Relaxed structures: monolayer ZrSe2 on TiS2

The learned potential PET-MAD placed the sheet on the contact. DFT then relaxed the sheet and the contact's outer planes.

The sheet on a slab of the contact (S64Se26Ti32Zr13), relaxed in r2SCAN+rVV10:
135
Lattice="-3.7923 13.1369 0 -9.4808 -9.8527 0 0 0 29.1502" pbc="T T F"
S -9.007 -7.937 7.098
S -6.636 -5.474 7.098
S -9.955 -4.653 7.098
S -4.266 -3.011 7.098
S -7.585 -2.19 7.098
S -10.903 -1.368 7.098
S -1.896 -0.547 7.098
S -5.214 0.274 7.098
S -8.533 1.095 7.098
S -11.851 1.916 7.098
S -2.844 2.737 7.098
S -6.162 3.558 7.098
S -9.481 4.379 7.098
S -3.792 6.021 7.098
S -7.111 6.842 7.098
S -4.74 9.305 7.098
Ti -8.533 -6.021 8.502
Ti -6.162 -3.558 8.502
Ti -9.481 -2.737 8.502
Ti -3.792 -1.095 8.502
Ti -7.111 -0.274 8.502
Ti -10.429 0.547 8.502
Ti -1.422 1.368 8.502
Ti -4.74 2.189 8.502
Ti -8.059 3.011 8.502
Ti -11.377 3.832 8.502
Ti -2.37 4.653 8.502
Ti -5.689 5.474 8.502
Ti -9.007 6.295 8.502
Ti -3.318 7.937 8.502
Ti -6.636 8.758 8.502
Ti -4.266 11.221 8.502
S -7.111 -7.389 9.904
S -4.74 -4.926 9.904
S -8.059 -4.105 9.904
S -2.37 -2.463 9.904
S -5.689 -1.642 9.904
S -9.007 -0.821 9.904
S 0 0 9.904
S -3.318 0.821 9.904
S -6.637 1.642 9.904
S -9.955 2.463 9.904
S -0.948 3.284 9.904
S -4.266 4.105 9.904
S -7.585 4.926 9.904
S -1.896 6.568 9.904
S -5.214 7.389 9.904
S -2.844 9.853 9.904
S -8.983 -7.932 12.846
S -4.272 -3.023 12.845
S -1.888 -0.555 12.82
S -5.222 0.281 12.819
S -2.831 2.751 12.819
S -6.168 3.581 12.843
S -6.627 -5.475 12.87
S -9.936 -4.644 12.854
S -7.587 -2.188 12.854
S -10.899 -1.363 12.864
S -8.539 1.11 12.854
S -11.841 1.918 12.855
S -9.475 4.393 12.87
S -3.788 6.033 12.853
S -7.115 6.846 12.87
S -4.74 9.297 12.855
Ti -3.792 -1.09 14.214
Ti -7.11 -0.263 14.238
Ti -1.416 1.371 14.214
Ti -4.735 2.197 14.212
Ti -2.36 4.658 14.238
Ti -4.265 11.221 14.24
Ti -8.525 -6.018 14.265
Ti -6.162 -3.55 14.264
Ti -9.477 -2.731 14.265
Ti -10.425 0.553 14.265
Ti -8.054 3.021 14.263
Ti -11.373 3.832 14.264
Ti -5.68 5.482 14.262
Ti -9.003 6.3 14.289
Ti -3.313 7.942 14.265
Ti -6.636 8.761 14.265
S -2.383 -2.446 15.638
S -5.685 -1.618 15.636
S -0.012 -0.004 15.637
S -3.315 0.826 15.601
S -6.614 1.655 15.635
S -0.947 3.269 15.637
S -4.246 4.101 15.634
S -4.742 -4.91 15.681
S -8.057 -4.102 15.673
S -11.368 -3.289 15.663
S -8.996 -0.807 15.663
S -9.948 2.468 15.672
S -7.567 4.932 15.68
S -10.905 5.742 15.682
S -5.21 7.397 15.672
S -2.85 9.859 15.665
Se -8.978 -9.001 18.942
Se -7.083 -5.72 18.921
Se -8.979 -2.443 18.938
Se -5.174 -2.444 18.942
Se -10.87 0.84 18.939
Se -7.082 0.828 18.948
Se -8.981 4.12 18.922
Se -5.192 4.12 18.944
Se -1.403 4.136 18.947
Se -7.073 7.41 18.921
Se -3.288 7.414 18.939
Se -5.171 10.701 18.947
Se -3.287 0.843 18.963
Zr -8.974 -6.814 20.499
Zr -10.872 -3.533 20.509
Zr -7.077 -3.537 20.496
Zr -8.979 -0.254 20.51
Zr -5.184 -0.256 20.518
Zr -1.388 -0.251 20.518
Zr -10.873 3.034 20.498
Zr -7.087 3.03 20.501
Zr -3.29 3.035 20.518
Zr -8.976 6.316 20.479
Zr -5.186 6.314 20.498
Zr -7.075 9.596 20.5
Zr -3.285 9.599 20.509
Se -8.97 -4.629 22.07
Se -5.181 -4.64 22.058
Se -7.082 -1.355 22.075
Se -3.284 -1.356 22.076
Se -10.873 -1.347 22.079
Se -12.761 1.939 22.075
Se -8.982 1.94 22.07
Se -5.193 1.938 22.076
Se -1.385 1.945 22.076
Se -10.867 5.228 22.059
Se -7.09 5.223 22.059
Se -3.293 5.227 22.076
Se -5.185 8.5 22.07
